Relaxed point defects in Sr3SiO (Pnma)

Each is one defect in a periodic cell, named by the atoms that it adds and removes. Nearby atoms may have rearranged, and its site needn't be the most stable one. Unless it was free, the lattice is the bulk crystal's, which may come from another functional.

One O vacancy (O11Si12Sr36, charge +2), relaxed in r2SCAN+rVV10:
59
Lattice="7.1001 0 -7.1002 0 -10.047 0 -14.2002 0 -7.1002" pbc="T T T"
Sr -7.093 -7.398 -13.736
Sr -5.072 -4.708 -12.612
Sr -5.023 -0.323 -12.509
Sr -8.662 -4.647 -12.184
Sr -8.735 -0.325 -12.1
Sr -3.494 -7.516 -11.029
O -10.646 -5.023 -10.65
Si -6.894 -2.482 -10.705
O -10.645 0 -10.652
Si -7.252 -7.552 -10.606
Si -0.153 -7.533 -10.647
O -3.533 -5.019 -10.643
O -3.517 -0.001 -10.637
Sr -10.77 -2.537 -10.193
Sr -3.531 -2.521 -10.192
Sr -5.512 -9.77 -9.051
Sr 1.526 -9.774 -9.116
Sr -5.535 -5.309 -9.092
Sr 1.541 -5.324 -9.114
Sr -1.969 -9.726 -8.656
Sr -9.077 -9.752 -8.617
Sr -9.112 -5.356 -8.627
Sr -1.977 -5.339 -8.647
Sr -7.181 -2.523 -7.532
Sr -0.095 -2.51 -7.498
Si -3.715 -7.536 -7.158
O 0.01 -10.037 -7.104
Si -10.9 -7.594 -7.132
Si 3.4 -7.548 -7.15
O -14.195 -5.024 -7.101
O -7.118 -5.028 -7.113
O 0.024 -5.018 -7.09
Si -10.497 -2.503 -7.055
Si 3.805 -2.459 -7.072
O -7.102 -0.01 -7.098
Si -3.382 -2.519 -7.045
Sr -7.001 -7.536 -6.708
Sr 0.082 -7.523 -6.671
Sr -5.117 -4.716 -5.553
Sr 2.017 -4.697 -5.572
Sr 1.983 -0.298 -5.582
Sr -5.125 -0.325 -5.545
Sr -1.583 -0.28 -5.153
Sr -8.638 -4.729 -5.091
Sr -1.562 -4.745 -5.111
Sr -8.621 -0.282 -5.089
Sr -3.565 -7.522 -4.015
Sr 3.669 -7.509 -4.012
O -3.575 -10.042 -3.566
O -3.56 -5.025 -3.555
Si -6.943 -2.522 -3.558
Si 0.151 -2.503 -3.599
Si -0.205 -7.571 -3.5
Sr -3.604 -2.526 -3.173
Sr 1.64 -9.726 -2.109
Sr 1.565 -5.406 -2.024
Sr -2.07 -9.729 -1.691
Sr -2.019 -5.344 -1.589
Sr -0.004 -2.651 -0.471

One O vacancy (O11Si12Sr36, charge +1, atomic moments summing to 0.2 μB), loosely relaxed in r2SCAN+rVV10:
59
Lattice="7.1001 0 -7.1002 0 -10.047 0 -14.2002 0 -7.1002" pbc="T T T"
Sr -7.052 -7.431 -13.743
Sr -5.088 -4.698 -12.618
Sr -5.041 -0.328 -12.56
Sr -8.67 -4.665 -12.196
Sr -8.726 -0.339 -12.129
Sr -3.487 -7.534 -11.053
Si -6.905 -2.491 -10.698
O -3.537 -0.014 -10.65
Si -7.246 -7.552 -10.615
Si -0.146 -7.525 -10.625
O -3.54 -5.03 -10.647
Sr -10.763 -2.535 -10.203
Sr -3.543 -2.53 -10.199
Sr -5.517 -9.758 -9.06
Sr 1.535 -9.768 -9.111
Sr -5.533 -5.312 -9.084
Sr 1.554 -5.31 -9.096
Sr -1.977 -9.731 -8.672
Sr -1.975 -5.335 -8.661
Sr -9.076 -9.745 -8.626
Sr -9.093 -5.337 -8.649
Sr -7.172 -2.524 -7.528
Sr -0.073 -2.517 -7.508
Si -3.709 -7.53 -7.153
O -0.001 -10.045 -7.109
Si -10.859 -7.555 -7.141
Si 3.396 -7.541 -7.14
O -7.11 -5.03 -7.107
O 0.01 -5.025 -7.092
Si -10.489 -2.505 -7.064
Si 3.764 -2.492 -7.062
O -7.096 -0.011 -7.096
Si -3.385 -2.515 -7.049
Sr -7.021 -7.54 -6.695
Sr 0.077 -7.533 -6.677
Sr 1.998 -4.711 -5.557
Sr 1.98 -0.301 -5.578
Sr -5.12 -4.715 -5.549
Sr -5.119 -0.312 -5.533
Sr -8.651 -4.739 -5.102
Sr -1.563 -4.733 -5.111
Sr -8.631 -0.275 -5.092
Sr -1.579 -0.287 -5.141
Sr -3.552 -7.527 -4.006
Sr 3.668 -7.518 -4
O -3.562 -10.042 -3.552
O -3.562 -5.026 -3.558
O 3.552 -5.027 -3.552
Si -6.943 -2.521 -3.58
Si 0.152 -2.495 -3.588
O 3.553 -0.003 -3.552
Si -0.189 -7.556 -3.505
Sr -3.603 -2.523 -3.147
Sr 1.632 -9.71 -2.075
Sr 1.574 -5.384 -2.005
Sr -2.057 -9.721 -1.644
Sr -2.007 -5.346 -1.593
Sr -0.042 -2.623 -0.46
O 0.001 -5.027 -0.001

One Si vacancy (O12Si11Sr36, charge +2), relaxed in r2SCAN+rVV10:
59
Lattice="7.1001 0 -7.1002 0 -10.047 0 -14.2002 0 -7.1002" pbc="T T T"
Sr -7.068 -7.53 -13.791
Sr -5.125 -4.731 -12.664
Sr -5.147 -0.303 -12.648
Sr -8.687 -0.315 -12.255
Sr -8.666 -4.702 -12.233
Sr -3.565 -7.534 -11.111
Si -6.949 -2.505 -10.677
O -3.555 -10.031 -10.637
Si -7.176 -7.534 -10.594
Si -0.143 -7.519 -10.643
O -3.551 -5.037 -10.627
Sr -3.585 -2.512 -10.29
Sr -10.715 -2.508 -10.241
Sr -5.574 -9.872 -9.128
Sr 1.61 -9.761 -9.051
Sr 1.595 -5.3 -9.058
Sr -5.595 -5.184 -9.141
Sr -9.084 -9.756 -8.711
Sr -1.897 -9.829 -8.744
Sr -9.107 -5.301 -8.69
Sr -1.938 -5.288 -8.703
Sr -7.233 -2.512 -7.506
Sr -0.015 -2.513 -7.47
Si 3.434 -7.539 -7.156
O -7.086 -10.034 -7.107
O -0.002 -10.034 -7.099
Si -10.777 -7.534 -7.146
O -7.091 -5.027 -7.102
O -0.013 -5.037 -7.1
Si -10.507 -2.51 -7.072
Si -3.407 -2.502 -7.076
Si 3.697 -2.512 -7.076
Sr -7.172 -7.531 -6.748
Sr 0.2 -7.535 -6.674
Sr 2 -4.713 -5.521
Sr -5.203 -4.634 -5.456
Sr -5.215 -0.421 -5.451
Sr 1.984 -0.317 -5.512
Sr -8.732 -0.278 -5.17
Sr -8.707 -4.738 -5.14
Sr -1.531 -4.693 -5.077
Sr -1.547 -0.324 -5.105
Sr 3.637 -7.532 -3.974
Sr -3.501 -7.532 -3.878
O -3.56 -10.04 -3.58
O 3.555 -10.04 -3.562
O -3.56 -5.025 -3.573
O 3.553 -5.025 -3.562
Si -7.005 -2.489 -3.553
Si 0.16 -2.505 -3.574
Si -0.197 -7.532 -3.547
Sr -3.564 -2.51 -3.112
Sr 1.582 -9.727 -1.985
Sr 1.564 -5.339 -2.001
Sr -1.948 -9.76 -1.581
Sr -1.967 -5.303 -1.557
Sr -0.032 -2.512 -0.42
O 0.005 -10.042 -0.012
O 0.007 -5.023 -0.009

One Si vacancy (O12Si11Sr36, charge -2), loosely relaxed in r2SCAN+rVV10:
59
Lattice="7.1001 0 -7.1002 0 -10.047 0 -14.2002 0 -7.1002" pbc="T T T"
Sr -7.043 -7.535 -13.807
Sr -5.119 -4.714 -12.654
Sr -5.14 -0.321 -12.629
Sr -8.691 -0.273 -12.261
Sr -8.677 -4.746 -12.229
Sr -3.594 -7.547 -11.126
Si -6.965 -2.496 -10.691
O -10.637 -0.003 -10.65
O -3.542 -0.014 -10.677
Si -7.209 -7.516 -10.621
Si -0.157 -7.531 -10.636
O -3.571 -5.024 -10.641
Sr -10.678 -2.513 -10.26
Sr -3.524 -2.522 -10.264
Sr -5.479 -9.818 -9.077
Sr 1.538 -5.35 -9.065
Sr -5.596 -5.17 -9.118
Sr 1.621 -9.766 -9.047
Sr -1.871 -9.797 -8.759
Sr -9.029 -9.712 -8.729
Sr -2.101 -5.461 -8.603
Sr -9.124 -5.289 -8.647
Sr -0.075 -2.562 -7.527
Sr -7.195 -2.486 -7.492
Si -10.773 -7.542 -7.158
Si 3.409 -7.53 -7.151
O -7.071 -10.011 -7.127
O -0.032 -5.066 -7.099
O -7.141 -4.982 -7.092
Si -10.506 -2.506 -7.079
Si -3.43 -2.504 -7.056
Si 3.718 -2.509 -7.053
O 0.039 -0.052 -7.104
Sr -7.025 -7.485 -6.776
Sr 0.127 -7.577 -6.673
Sr 1.97 -4.724 -5.523
Sr -5.157 -0.297 -5.48
Sr 1.968 -0.342 -5.51
Sr -5.221 -4.61 -5.439
Sr -8.7 -0.215 -5.184
Sr -8.689 -4.755 -5.085
Sr -1.581 -4.729 -5.106
Sr -1.559 -0.331 -5.131
Sr -3.482 -7.517 -3.976
Sr 3.603 -7.542 -3.955
O -3.542 -10.04 -3.552
O 3.546 -5.027 -3.558
Si 0.144 -2.525 -3.593
Si -6.984 -2.441 -3.598
Si -0.122 -7.539 -3.503
O -3.575 -5.015 -3.526
Sr -3.577 -2.511 -3.102
Sr 1.611 -9.742 -1.954
Sr 1.555 -5.313 -1.999
Sr -1.938 -9.728 -1.611
Sr -1.991 -5.313 -1.567
Sr -0.047 -2.52 -0.426
O 0.004 -5.024 -0.007
O 0.003 -0.012 -0.014

One Si vacancy (O12Si11Sr36, charge +3, atomic moments summing to 0.2 μB), relaxed in r2SCAN+rVV10:
59
Lattice="7.1001 0 -7.1002 0 -10.047 0 -14.2002 0 -7.1002" pbc="T T T"
Sr -7.069 -7.531 -13.776
Sr -5.128 -4.733 -12.674
Sr -5.159 -0.296 -12.651
Sr -8.694 -0.334 -12.262
Sr -8.668 -4.684 -12.236
Sr -3.583 -7.534 -11.121
Si -6.955 -2.505 -10.673
O -3.561 -10.029 -10.633
Si -7.145 -7.533 -10.57
Si -0.14 -7.525 -10.629
O -3.554 -5.038 -10.629
Sr -3.605 -2.511 -10.32
Sr -10.725 -2.509 -10.247
Sr -5.605 -5.145 -9.151
Sr -5.584 -9.916 -9.132
Sr 1.633 -9.781 -9.025
Sr 1.619 -5.28 -9.042
Sr -1.854 -9.894 -8.792
Sr -1.877 -5.196 -8.763
Sr -9.085 -9.774 -8.722
Sr -9.109 -5.286 -8.704
Sr -7.247 -2.513 -7.502
Sr 0.026 -2.512 -7.429
Si -10.77 -7.533 -7.155
Si 3.446 -7.537 -7.159
O -7.082 -10.034 -7.098
O -0.007 -10.032 -7.096
O -7.084 -5.031 -7.099
O -0.008 -5.035 -7.1
Si -10.513 -2.505 -7.074
Si -3.415 -2.504 -7.076
Si 3.688 -2.51 -7.074
Sr -7.234 -7.533 -6.767
Sr 0.222 -7.533 -6.707
Sr 2.007 -4.726 -5.515
Sr 1.982 -0.303 -5.494
Sr -5.229 -4.612 -5.43
Sr -5.254 -0.436 -5.408
Sr -8.729 -4.743 -5.167
Sr -8.76 -0.278 -5.193
Sr -1.525 -4.694 -5.076
Sr -1.548 -0.329 -5.102
Sr 3.662 -7.532 -3.973
Sr -3.498 -7.535 -3.795
O -3.565 -10.043 -3.58
O 3.557 -10.036 -3.562
Si -0.211 -7.535 -3.582
O -3.56 -5.026 -3.58
O 3.556 -5.029 -3.563
Si 0.154 -2.503 -3.576
Si -7.037 -2.498 -3.529
Sr -3.537 -2.512 -3.112
Sr 1.584 -9.721 -1.982
Sr 1.564 -5.346 -2.005
Sr -1.938 -9.781 -1.573
Sr -1.955 -5.286 -1.551
Sr -0.015 -2.512 -0.421
O 0.005 -10.038 -0.011
O 0.008 -5.027 -0.009

One Si vacancy (O12Si11Sr36, charge +1, atomic moments summing to 0.2 μB), relaxed in r2SCAN+rVV10:
59
Lattice="7.1001 0 -7.1002 0 -10.047 0 -14.2002 0 -7.1002" pbc="T T T"
Sr -7.06 -7.529 -13.804
Sr -5.125 -4.709 -12.663
Sr -5.144 -0.315 -12.636
Sr -8.684 -0.292 -12.252
Sr -8.673 -4.719 -12.235
Sr -3.579 -7.527 -11.134
Si -0.151 -7.516 -10.653
O -3.55 -5.01 -10.656
Si -6.949 -2.498 -10.677
O -3.551 -10.03 -10.64
Si -7.219 -7.53 -10.624
Sr -3.55 -2.501 -10.269
Sr -10.708 -2.509 -10.25
Sr -5.588 -5.208 -9.154
Sr -5.55 -9.817 -9.12
Sr 1.593 -9.758 -9.057
Sr 1.578 -5.326 -9.066
Sr -9.07 -9.757 -8.71
Sr -1.968 -9.724 -8.67
Sr -1.999 -5.371 -8.686
Sr -9.101 -5.293 -8.694
Sr -7.207 -2.502 -7.499
Sr -0.057 -2.522 -7.515
Si -10.771 -7.53 -7.158
O -7.07 -10.025 -7.108
Si 3.422 -7.541 -7.145
O -0.023 -5.05 -7.105
O -7.093 -5.02 -7.11
Si -10.501 -2.499 -7.074
Si -3.411 -2.517 -7.074
Si 3.699 -2.518 -7.07
O 0.004 -0.003 -7.101
Sr -7.147 -7.522 -6.754
Sr 0.181 -7.547 -6.643
Sr 1.99 -4.717 -5.529
Sr -5.194 -4.645 -5.464
Sr -5.175 -0.403 -5.459
Sr 1.979 -0.33 -5.514
Sr -8.698 -4.73 -5.139
Sr -1.539 -4.701 -5.091
Sr -8.699 -0.252 -5.141
Sr -1.538 -0.337 -5.092
Sr 3.616 -7.534 -3.963
Sr -3.469 -7.55 -3.922
O -3.557 -5.037 -3.571
O 3.55 -5.021 -3.565
Si -6.984 -2.491 -3.579
Si 0.157 -2.524 -3.57
O 3.557 0 -3.56
Si -0.161 -7.545 -3.513
O -3.554 -0.01 -3.546
Sr -3.572 -2.519 -3.108
Sr 1.597 -9.739 -1.971
Sr 1.567 -5.327 -1.997
Sr -1.953 -9.751 -1.574
Sr -1.97 -5.317 -1.565
Sr -0.049 -2.51 -0.418
O 0.009 -10.045 -0.009
O 0.004 -5.019 -0.009

One Si vacancy (O12Si11Sr36, charge -1, atomic moments summing to 0.7 μB), relaxed in r2SCAN+rVV10:
59
Lattice="7.1001 0 -7.1002 0 -10.047 0 -14.2002 0 -7.1002" pbc="T T T"
Sr -7.022 -7.533 -13.808
Sr -5.125 -4.692 -12.641
Sr -5.153 -0.349 -12.61
Sr -8.697 -0.261 -12.26
Sr -8.674 -4.764 -12.231
Sr -3.608 -7.534 -11.104
Si -6.982 -2.509 -10.679
O -10.643 -0.002 -10.651
Si -7.243 -7.539 -10.631
Si -0.191 -7.533 -10.631
O -3.57 -5.02 -10.639
O -3.558 -0.003 -10.645
Sr -10.653 -2.51 -10.252
Sr -3.49 -2.517 -10.236
Sr -5.526 -9.845 -9.076
Sr 1.6 -9.693 -9.087
Sr 1.553 -5.366 -9.107
Sr -5.581 -5.204 -9.122
Sr -9.054 -9.725 -8.7
Sr -9.095 -5.329 -8.656
Sr -1.996 -9.645 -8.628
Sr -2.068 -5.459 -8.544
Sr -0.075 -2.518 -7.593
Sr -7.246 -2.51 -7.467
Si -10.794 -7.542 -7.141
Si 3.433 -7.537 -7.096
O -7.115 -5.014 -7.093
O 0.029 -5.014 -7.108
Si -10.515 -2.511 -7.081
Si -3.392 -2.49 -7.079
Si 3.716 -2.505 -7.073
O -7.12 -0.009 -7.109
O 0.028 -0.004 -7.112
Sr -7.011 -7.533 -6.747
Sr 0.175 -7.534 -6.624
Sr 1.996 -4.688 -5.543
Sr -5.162 -4.622 -5.494
Sr -5.18 -0.405 -5.472
Sr 1.967 -0.34 -5.521
Sr -8.663 -4.803 -5.062
Sr -1.536 -4.668 -5.103
Sr -1.559 -0.354 -5.136
Sr -8.698 -0.218 -5.121
Sr -3.473 -7.524 -4.252
Sr 3.579 -7.533 -3.93
O -3.542 -10.034 -3.57
O -3.562 -5.024 -3.562
O 3.553 -5.019 -3.551
Si -6.966 -2.492 -3.626
Si 0.18 -2.501 -3.57
Si -0.106 -7.539 -3.479
Sr -3.595 -2.509 -3.109
Sr 1.601 -9.773 -1.954
Sr 1.566 -5.294 -1.987
Sr -1.95 -9.672 -1.635
Sr -1.99 -5.388 -1.607
Sr -0.101 -2.513 -0.416
O -0.002 -5.02 -0.008
O -0.002 -0.003 -0.008

One Sr vacancy (O12Si12Sr35, charge -2), relaxed in r2SCAN+rVV10:
59
Lattice="7.1001 0 -7.1002 0 -10.047 0 -14.2002 0 -7.1002" pbc="T T T"
O -7.094 -0.014 -14.191
Sr -7.038 -7.547 -13.874
Sr -5.147 -4.773 -12.613
Sr -8.789 -0.309 -12.37
Sr -8.717 -4.809 -12.287
Sr -5.33 -0.236 -12.272
Sr -3.66 -7.606 -10.902
Si -7.228 -7.459 -10.719
Si -7.103 -2.594 -10.716
O -10.598 -0.004 -10.671
O -3.472 -0.027 -10.691
Si -0.13 -7.499 -10.631
O -3.597 -4.997 -10.631
Sr -10.63 -2.513 -10.259
Sr -3.745 -2.424 -10.164
Sr 1.521 -9.795 -9.129
Sr -5.561 -5.284 -9.096
Sr 1.583 -5.28 -9.069
Sr -12.376 -9.815 -8.868
Sr -8.651 -9.735 -8.9
Sr -9.057 -5.292 -8.689
Sr -1.961 -5.234 -8.723
Sr -2.177 -9.755 -8.636
Sr -0.065 -2.5 -7.508
Sr -7.063 -2.436 -7.539
Si 3.435 -7.552 -7.164
Si -10.732 -7.535 -7.115
O -7.094 -5.017 -7.123
O 0.022 -5.015 -7.107
Si -10.586 -2.499 -7.074
Si 3.653 -2.5 -7.095
O -0.031 -0.001 -7.116
Si -3.556 -7.391 -7.025
Si -3.351 -2.566 -6.992
O -7.151 -0.011 -6.996
Sr -6.921 -7.603 -6.818
Sr -0.005 -7.538 -6.76
Sr -5.088 -0.234 -5.701
Sr -5.155 -4.779 -5.516
Sr 1.947 -4.737 -5.513
Sr 1.901 -0.256 -5.462
Sr -8.73 -4.802 -5.155
Sr -1.613 -4.783 -5.167
Sr -8.75 -0.277 -5.18
Sr -1.579 -0.28 -5.136
Sr -3.516 -7.543 -3.889
Sr 3.59 -7.546 -3.929
O 3.537 -5.032 -3.569
Si -6.969 -2.548 -3.595
Si 0.13 -2.523 -3.578
O -3.555 -0.007 -3.581
Si -0.069 -7.587 -3.501
O -3.547 -5.025 -3.531
Sr -3.645 -2.508 -3.222
Sr 1.605 -5.29 -1.975
Sr -1.9 -9.801 -1.655
Sr -1.953 -5.254 -1.612
Sr 0.023 -2.514 -0.377
O 0 -5.026 -0.041

One interstitial O atom (O13Si12Sr36, charge -2), loosely relaxed in r2SCAN+rVV10:
61
Lattice="7.1001 0 -7.1002 0 -10.047 0 -14.2002 0 -7.1002" pbc="T T T"
Sr -7.171 -7.487 -13.795
Sr -5.123 -4.818 -12.684
Sr -5.015 -0.189 -12.727
Sr -8.712 -4.725 -12.163
Sr -8.658 -0.166 -12.065
Sr -3.164 -7.648 -11.487
Si -6.902 -2.499 -10.794
O -3.503 -5.067 -10.714
O -3.506 -0.035 -10.661
Si -7.363 -7.505 -10.57
Si 0.015 -7.488 -10.435
Sr -3.694 -2.542 -10.276
Sr -10.696 -2.429 -10.165
Sr -5.529 -9.641 -9.159
Sr 1.583 -9.854 -9.079
Sr -5.47 -5.498 -9.092
Sr 1.636 -5.203 -9.011
Sr -1.977 -9.718 -8.687
Sr -1.936 -5.346 -8.748
Sr -9.143 -5.327 -8.62
Sr -9.17 -9.578 -8.293
Sr -7.061 -2.546 -7.691
Si -11.316 -7.298 -7.506
Sr -0.118 -2.51 -7.433
O -6.859 -0.171 -7.164
O 0.01 -10.046 -7.095
Si -3.624 -7.548 -7.068
Si 3.431 -7.516 -7.064
O -7.09 -5.065 -7.088
O 0.017 -5.008 -7.078
O 6.976 -4.943 -7.073
Si -3.37 -2.579 -7.097
Si 3.653 -2.485 -7.067
O 7.05 -10.017 -7.05
Si -10.445 -2.506 -7.026
Sr 0.128 -7.52 -6.771
Sr -7.038 -7.63 -6.516
O -9.061 -8.695 -6.084
Sr -5.013 -0.366 -5.603
Sr -5.12 -4.754 -5.53
Sr 1.961 -4.694 -5.488
Sr 1.995 -0.267 -5.508
Sr -1.599 -4.833 -5.15
Sr -8.636 -4.604 -5.135
Sr -1.551 -0.143 -5.108
Sr -8.495 -0.556 -5.016
Sr -3.568 -7.538 -3.866
Sr 3.48 -7.497 -3.804
Si -0.228 -7.487 -3.582
Si 0.07 -2.461 -3.561
O 3.479 -10.016 -3.507
O -3.538 -5.019 -3.544
O 3.505 -4.925 -3.526
Si -6.813 -2.631 -3.48
O -3.524 -0.009 -3.528
Sr -3.493 -2.514 -3.197
Sr 1.468 -9.68 -1.994
Sr 1.424 -5.146 -2.021
Sr -2.008 -5.272 -1.55
Sr -2.016 -9.768 -1.507
Sr -0.13 -2.457 -0.262

One interstitial O atom (O13Si12Sr36, charge -1, atomic moments summing to 0.3 μB), loosely relaxed in r2SCAN+rVV10:
61
Lattice="7.1001 0 -7.1002 0 -10.047 0 -14.2002 0 -7.1002" pbc="T T T"
O -7.081 -10.037 -14.186
O -7.093 -5.007 -14.185
Sr -7.097 -7.523 -13.846
Sr -4.932 -0.094 -12.754
Sr -5.141 -4.832 -12.569
Sr -8.707 -4.72 -12.255
Sr -8.582 -0.261 -12.137
Sr -3.288 -7.549 -11.15
Si -6.965 -2.544 -10.659
O -3.535 -10.042 -10.607
Si -7.266 -7.495 -10.624
Si -0.065 -7.505 -10.601
O -10.647 -5 -10.643
O -3.529 -5.02 -10.635
O -10.649 -0.006 -10.642
Sr -10.741 -2.489 -10.289
Sr -3.728 -2.487 -10.246
Sr -5.562 -9.66 -9.109
Sr 1.575 -9.746 -9.088
Sr -5.464 -5.44 -9.011
Sr 1.637 -5.299 -9.022
Sr -9.018 -5.161 -8.717
Sr -1.923 -5.249 -8.711
Sr -1.991 -9.806 -8.639
Sr -9.171 -9.855 -8.513
Sr -6.964 -2.501 -7.5
Sr 0.008 -2.5 -7.45
Si -10.832 -7.472 -7.203
O 0.024 -10.036 -7.086
Si -3.635 -7.529 -7.105
Si 3.443 -7.52 -7.108
O -7.092 -5.019 -7.09
O 0.018 -5.013 -7.087
Si -10.533 -2.545 -7.077
Si 3.68 -2.51 -7.057
O -7.056 -0.023 -7.097
Si -3.415 -2.522 -7.028
Sr -7.394 -7.558 -6.671
Sr 0.012 -7.524 -6.715
O -9.808 -8.719 -6.315
Sr -5.085 -0.155 -5.562
Sr 2.036 -0.224 -5.552
Sr -5.164 -4.874 -5.487
Sr 1.955 -4.795 -5.477
Sr -1.602 -4.723 -5.153
Sr -8.713 -4.596 -5.16
Sr -8.612 -0.377 -5.055
Sr -1.537 -0.282 -5.096
Sr -3.419 -7.528 -3.884
Sr 3.657 -7.54 -3.84
O -3.528 -10.032 -3.536
Si -0.126 -7.471 -3.532
O -3.534 -5.02 -3.539
Si -6.916 -2.553 -3.514
Si 0.128 -2.519 -3.546
Sr -3.643 -2.5 -3.209
Sr 1.504 -9.736 -2.048
Sr 1.613 -5.254 -1.933
Sr -1.929 -5.208 -1.594
Sr -1.994 -9.839 -1.517
Sr 0.046 -2.485 -0.304

One interstitial Si atom (O12Si13Sr36, charge +2), loosely relaxed in r2SCAN+rVV10:
61
Lattice="7.1001 0 -7.1002 0 -10.047 0 -14.2002 0 -7.1002" pbc="T T T"
O -7.086 -4.973 -14.172
Sr -7.11 -7.473 -13.911
Sr -5.119 -4.813 -12.594
Sr -5.534 -10.045 -12.284
Sr -8.691 -4.839 -12.232
Sr -3.377 -7.596 -11.047
Si -7.127 -7.614 -10.674
O -3.467 -5.082 -10.701
Si -7.023 -2.494 -10.695
O -3.522 -0.049 -10.691
Si -0.005 -7.635 -10.64
O -10.613 -5.029 -10.623
O -10.681 -0.009 -10.609
Sr -3.532 -2.562 -10.351
Sr -10.57 -2.531 -10.344
Sr -5.366 -5.474 -9.062
Sr 1.635 -5.378 -9.048
Sr -8.874 -9.819 -8.856
Sr -5.265 -9.795 -8.867
Sr -1.761 -9.827 -8.858
Sr 1.775 -9.758 -8.872
Sr -8.828 -5.53 -8.791
Sr -1.922 -5.295 -8.659
Sr -6.746 -2.632 -7.486
Sr 0.018 -2.551 -7.515
Si -11.472 -1.926 -7.169
O 6.963 -9.937 -7.086
Si -10.699 -7.571 -7.148
Si -3.544 -7.617 -7.119
Si 3.494 -7.534 -7.074
O -6.893 -5.186 -7.123
O 0.032 -5.049 -7.096
Si -9.723 -3.13 -7.138
Si -3.405 -2.533 -7.13
Si 3.574 -2.483 -7.069
O -7.055 -0.099 -7.114
O 0.017 -0.04 -7.093
Sr -6.944 -7.642 -6.709
Sr 0.018 -7.562 -6.699
Sr -4.995 -4.843 -5.539
Sr 1.983 -4.783 -5.517
Sr -8.831 -0.374 -5.341
Sr -5.28 -0.316 -5.31
Sr -1.742 -0.329 -5.309
Sr 1.776 -0.335 -5.337
Sr 5.234 -0.108 -5.328
Sr -8.458 -4.989 -5.064
Sr -1.516 -4.743 -5.107
Sr -3.467 -7.561 -3.946
Sr 3.456 -7.531 -3.852
Si -7.008 -2.557 -3.608
O -3.541 -0.028 -3.554
Si -0.049 -7.473 -3.511
O -3.505 -5.05 -3.544
Si 0.077 -2.49 -3.48
Sr -3.59 -2.541 -3.162
Sr 1.628 -5.137 -1.927
Sr -1.847 -9.714 -1.756
Sr 1.615 -9.717 -1.846
Sr -1.931 -5.298 -1.617
Sr -0.289 -2.447 -0.261

One interstitial Si atom (O12Si13Sr36, charge +4), relaxed in r2SCAN+rVV10:
61
Lattice="7.1001 0 -7.1002 0 -10.047 0 -14.2002 0 -7.1002" pbc="T T T"
O -7.089 -10.044 -14.173
O -7.093 -5.043 -14.18
Sr -7.178 -7.544 -13.853
Sr -5.176 -4.722 -12.57
Sr -5.146 -0.325 -12.579
Sr -8.715 -4.765 -12.239
Sr -8.702 -0.278 -12.219
Si -7.029 -2.527 -10.681
O -10.647 -10.023 -10.612
Si -7.213 -7.54 -10.578
O -10.647 -5.063 -10.617
O -3.57 -4.991 -10.622
O -3.572 -0.058 -10.616
Sr -3.949 -7.536 -10.533
Sr -10.629 -2.518 -10.253
Sr -3.436 -2.524 -10.307
Sr -5.515 -4.899 -9.08
Sr -5.549 -0.146 -9.111
Sr 1.612 -9.776 -9.048
Sr 1.636 -5.299 -9.032
Sr -9.033 -9.712 -8.681
Sr -9 -5.366 -8.714
Sr -1.952 -5.249 -8.675
Sr -1.989 -9.832 -8.649
Sr -7.278 -2.521 -7.457
Sr -0.008 -2.517 -7.493
Sr -6.53 -7.556 -7.177
Si 3.356 -7.537 -7.217
O 0.01 -10.034 -7.123
Si -3.467 -7.524 -7.091
O -7.058 -4.995 -7.141
O 0.017 -5.048 -7.121
Si -10.539 -2.516 -7.065
Si -3.416 -2.531 -7.129
Si 3.661 -2.522 -7.094
O -7.052 -0.055 -7.14
Si -10.845 -7.508 -6.913
Sr 0.036 -7.537 -6.569
Si -9.042 -7.565 -5.618
Sr -5.127 -4.714 -5.522
Sr 1.96 -4.704 -5.508
Sr -5.102 -0.338 -5.536
Sr 1.961 -0.336 -5.515
Sr -1.593 -4.697 -5.154
Sr -8.705 -4.623 -5.161
Sr -8.665 -0.444 -5.139
Sr -1.579 -0.337 -5.139
Si -7.52 -7.551 -3.954
Sr 3.494 -7.546 -4.027
Sr -3.322 -7.545 -3.905
O -3.563 -10.043 -3.557
O -3.562 -5.045 -3.558
Si -6.955 -2.537 -3.564
Si 0.131 -2.519 -3.556
Si -0.06 -7.548 -3.419
Sr -3.589 -2.518 -3.157
Sr 1.538 -9.91 -1.993
Sr 1.544 -5.19 -1.997
Sr -1.968 -9.823 -1.574
Sr -1.956 -5.263 -1.594
Sr -0.087 -2.52 -0.33
